Relaxed structures from a DFT study of the aqueous equilibrium [Cu(C3H4N2)(H2O)3]⁺ ⇌ [Cu(C3H4N2)(OH)] + 2 H2O + H⁺; ligand, in any protonation state: pyrazole

They can include metastable forms and fragments. Learned potentials proposed many of the starting structures.

A dissolved species (3 C, 1 Cu, 6 H, 2 N and 1 O atoms, charge +1, singlet), relaxed in B3LYP-D4 in a continuum of water:
13
pbc="F F F"
Cu -0.794 -1.368 0.78
C 0.89 1.495 -1.522
C 1.149 2.081 -0.287
C 0.61 1.192 0.656
N 0.058 0.135 0.036
N 0.239 0.34 -1.285
H 1.116 1.811 -2.538
H 1.659 3.022 -0.097
H 0.591 1.259 1.743
O -1.641 -2.875 1.61
H -0.1 -0.338 -1.965
H -2.576 -3.021 1.382
H -1.201 -3.734 1.487

A dissolved species (3 C, 1 Cu, 8 H, 2 N and 2 O atoms, charge +1, singlet), relaxed in B3LYP-D4 in a continuum of water:
16
pbc="F F F"
Cu -0.22 -0.171 -1.324
C -0.545 -0.971 2.661
C 0.142 0.232 2.766
C 0.337 0.654 1.439
N -0.196 -0.233 0.584
N -0.725 -1.21 1.347
H -0.914 -1.666 3.412
H 0.458 0.735 3.676
H 0.831 1.547 1.061
O -0.602 -0.659 -3.21
O 0.718 1.783 -1.958
H 1.219 1.736 -2.789
H 0.027 -0.305 -3.861
H -1.191 -2.005 0.914
H 1.344 2.14 -1.309
H -0.681 -1.606 -3.408

A dissolved species (3 C, 1 Cu, 10 H, 2 N and 3 O atoms, charge +1, singlet), relaxed in B3LYP-D4 in a continuum of water:
19
pbc="F F F"
Cu -0.426 0.661 -0.917
C 0.359 -0.867 2.752
C 0.568 0.455 3.127
C 0.315 1.205 1.962
N -0.023 0.393 0.951
N 0.01 -0.858 1.45
H 0.431 -1.8 3.307
H 0.86 0.826 4.106
H 0.359 2.281 1.808
O -0.762 -1.841 -1.108
O -1.464 1.288 -2.529
O 1.451 0.524 -2.24
H -0.223 -1.634 0.824
H -1.657 -2.106 -1.372
H -0.181 -2.225 -1.783
H -0.922 1.741 -3.195
H -2.211 1.883 -2.357
H 2.195 0.119 -1.767
H 1.32 -0.044 -3.017

A dissolved species (3 C, 1 Cu, 6 H, 2 N and 1 O atoms, charge +1, singlet), relaxed in B3LYP-D4 in a continuum of water:
13
pbc="F F F"
Cu -1.676 0.431 -0.337
C 1.046 -0.421 -0.965
C 2.261 -0.711 -0.323
C 2.009 -0.512 1.03
N 0.722 -0.13 1.143
N 0.117 -0.068 -0.061
H 0.796 -0.45 -2.023
H 3.195 -1.023 -0.781
H 2.641 -0.612 1.91
O -3.496 0.916 -0.7
H 0.21 0.1 1.993
H -4.16 0.616 -0.054
H -3.665 1.865 -0.832

A dissolved species (3 C, 1 Cu, 10 H, 2 N and 3 O atoms, charge +1, singlet), relaxed in B3LYP-D4 in a continuum of water:
19
pbc="F F F"
Cu -0.224 -0.808 -0.942
C 0.265 0.758 2.759
C -0.808 -0.052 3.115
C -1.146 -0.742 1.935
N -0.334 -0.376 0.933
N 0.513 0.534 1.453
H 0.862 1.466 3.331
H -1.279 -0.133 4.091
H -1.928 -1.479 1.764
O -1.413 0.753 -2.178
O 1.79 0.746 -1.079
O -0.03 -1.961 -2.58
H 2.644 0.355 -1.318
H 0.143 -1.464 -3.396
H -0.859 1.199 -2.839
H 0.665 -2.637 -2.54
H -1.722 1.468 -1.6
H 1.638 1.434 -1.746
H 1.223 0.939 0.837

A dissolved species with 12 outer waters (3 C, 1 Cu, 32 H, 2 N and 14 O atoms, charge +1, singlet), relaxed in B3LYP-D4 in a continuum of water:
52
pbc="F F F"
Cu 0.379 -0.333 0.226
C -1.163 -1.179 3.886
C -0.443 -0.049 4.269
C 0.246 0.345 3.111
N -0.034 -0.492 2.095
N -0.893 -1.41 2.589
H -1.839 -1.827 4.44
H -0.42 0.42 5.249
H 0.926 1.179 2.957
O -0.089 -1.294 -1.548
O 1.296 1.248 -0.793
H 1.552 1.017 -1.715
H 0.437 -0.917 -2.294
H -1.273 -2.149 1.957
H 2.025 1.742 -0.336
H 0.086 -2.268 -1.483
O -0.891 2.874 -0.396
H -1.574 2.268 -0.014
H -0.131 2.286 -0.621
O 2.911 2.675 0.811
H 2.153 3.213 1.153
H 3.522 3.316 0.418
O -2.794 1.189 0.639
H -2.808 0.375 0.081
H -2.506 0.888 1.514
O 2.623 -4.061 0.3
H 2.629 -3.404 1.04
H 3.346 -3.789 -0.285
O 0.618 3.926 1.669
H 0.613 4.895 1.632
H -0.002 3.637 0.955
O -0.503 1.698 -4.645
H -0.941 2.341 -4.028
H -1.223 1.14 -4.977
O -1.635 3.522 -2.951
H -1.419 3.308 -2.007
H -2.603 3.52 -2.996
O -1.911 -3.204 0.718
H -1.16 -3.529 0.172
H -2.35 -2.541 0.142
O 2.519 -2.299 2.403
H 1.824 -1.639 2.229
H 3.326 -1.777 2.528
O 1.321 0.225 -3.313
H 0.677 0.759 -3.852
H 2.034 -0.037 -3.914
O 0.241 -3.885 -0.947
H 0.159 -4.618 -1.576
H 1.129 -3.991 -0.509
O -2.751 -1.073 -0.947
H -1.854 -1.097 -1.359
H -3.385 -1.147 -1.677

A dissolved species with 12 outer waters (3 C, 1 Cu, 34 H, 2 N and 15 O atoms, charge +1, singlet), relaxed in B3LYP-D4 in a continuum of water:
55
pbc="F F F"
Cu -0.132 0.899 0.585
C 1.13 2.289 4.253
C 0.897 3.535 3.682
C 0.399 3.25 2.396
N 0.335 1.925 2.199
N 0.783 1.361 3.337
H 1.51 1.999 5.23
H 1.062 4.511 4.132
H 0.085 3.933 1.609
O -0.48 -1.241 0.762
O -1.545 1.304 -0.968
O 1.728 1.026 -0.686
H 0.812 0.33 3.416
H -1.406 -1.524 0.571
H 0.107 -1.764 0.156
H -1.472 2.271 -1.184
H -2.461 1.152 -0.62
H 2.487 0.733 -0.121
H 1.721 0.434 -1.474
O -1.104 3.92 -1.438
H -0.116 3.914 -1.337
H -1.267 4.223 -2.343
O -1.188 -0.312 -3.084
H -1.347 0.327 -2.335
H -1.519 0.127 -3.882
O 1.47 -0.73 -2.778
H 1.99 -0.733 -3.595
H 0.527 -0.578 -3.039
O 2.826 -2.324 1.468
H 2.149 -2.128 2.153
H 2.301 -2.519 0.659
O -0.413 -4.516 -1.932
H -1.169 -3.911 -2.127
H -0.764 -5.166 -1.304
O 1.239 -2.633 -0.805
H 1.412 -2.025 -1.56
H 0.71 -3.377 -1.182
O -3.047 -1.953 0.12
H -2.912 -2.281 -0.806
H -3.473 -2.677 0.604
O 3.693 0.213 0.996
H 4.583 0.178 0.615
H 3.446 -0.733 1.175
O -2.395 -2.654 -2.417
H -1.988 -1.805 -2.733
H -3.097 -2.865 -3.051
O 1.59 3.71 -1.082
H 1.688 2.733 -0.94
H 1.84 4.11 -0.235
O -3.949 0.629 0.078
H -3.754 -0.339 0.112
H -4.705 0.715 -0.522
O 0.737 -1.47 3.145
H 0.16 -1.459 2.336
H 0.286 -2.035 3.79

A dissolved species (3 C, 1 Cu, 5 H, 2 N and 1 O atoms, singlet), relaxed in B3LYP-D4 in a continuum of water:
12
pbc="F F F"
Cu -1.055 -1.771 0.537
C 1.232 1.194 -0.997
C 0.489 1.98 -0.125
C -0.387 1.085 0.514
N -0.19 -0.163 0.06
N 0.796 -0.074 -0.856
H 2.027 1.437 -1.699
H 0.57 3.053 0.029
H -1.143 1.277 1.272
O -1.963 -3.316 0.955
H -1.498 -3.799 1.655
H 1.122 -0.905 -1.345

A dissolved species (3 C, 1 Cu, 5 H, 2 N and 1 O atoms, singlet), relaxed in B3LYP-D4 in a continuum of water:
12
pbc="F F F"
Cu -0.772 -0.471 1.442
C 1.868 -0.099 -1.483
C 0.925 0.794 -2.031
C -0.112 0.791 -1.1
N 0.212 -0.049 -0.083
N 1.434 -0.6 -0.316
H 2.838 -0.4 -1.883
H 0.989 1.356 -2.961
H -1.058 1.333 -1.097
O -1.745 -0.943 3.034
H -2.056 -0.199 3.578
H -2.521 -1.513 2.899

A dissolved species with 12 outer waters (3 C, 1 Cu, 29 H, 2 N and 13 O atoms, singlet), relaxed in B3LYP-D4 in a continuum of water:
48
pbc="F F F"
Cu -0.241 1.556 2.42
C 2.536 4.459 2.212
C 2.132 4.723 3.519
C 1.13 3.776 3.782
N 0.942 2.994 2.706
N 1.804 3.424 1.763
H 3.284 4.931 1.578
H 2.511 5.492 4.187
H 0.54 3.62 4.684
O -1.381 0.137 2.07
H -1.944 -0.089 2.824
H 1.824 2.944 0.831
O 1.75 2.062 -0.603
H 1.977 1.111 -0.476
H 0.863 2.028 -1.035
O 1.873 -3.487 1.93
H 1.121 -2.941 1.587
H 1.611 -4.408 1.779
O 2.073 -0.667 -0.414
H 1.33 -1.037 0.127
H 2.837 -1.256 -0.212
O -0.644 1.653 -1.939
H -1.346 1.305 -1.337
H -0.263 0.84 -2.34
O 3.966 -2.53 0.423
H 3.262 -2.972 0.962
H 4.197 -3.173 -0.264
O -3.458 -3.824 -2.173
H -4.138 -3.475 -2.771
H -3.96 -4.206 -1.435
O -5.155 1.373 -0.139
H -5.375 1.97 -0.871
H -5.803 0.654 -0.211
O -0.025 -1.817 0.921
H -0.535 -1.116 1.427
H -0.589 -2.024 0.143
O -1.626 -1.906 -1.35
H -2.106 -1.098 -1.041
H -2.306 -2.559 -1.631
O 0.503 -0.826 -2.702
H 1.168 -0.808 -1.974
H -0.268 -1.305 -2.31
O -2.522 0.452 -0.308
H -2.176 0.369 0.628
H -3.45 0.769 -0.243
O 1.481 -2.084 -4.939
H 1.127 -1.616 -4.143
H 1.471 -1.416 -5.641
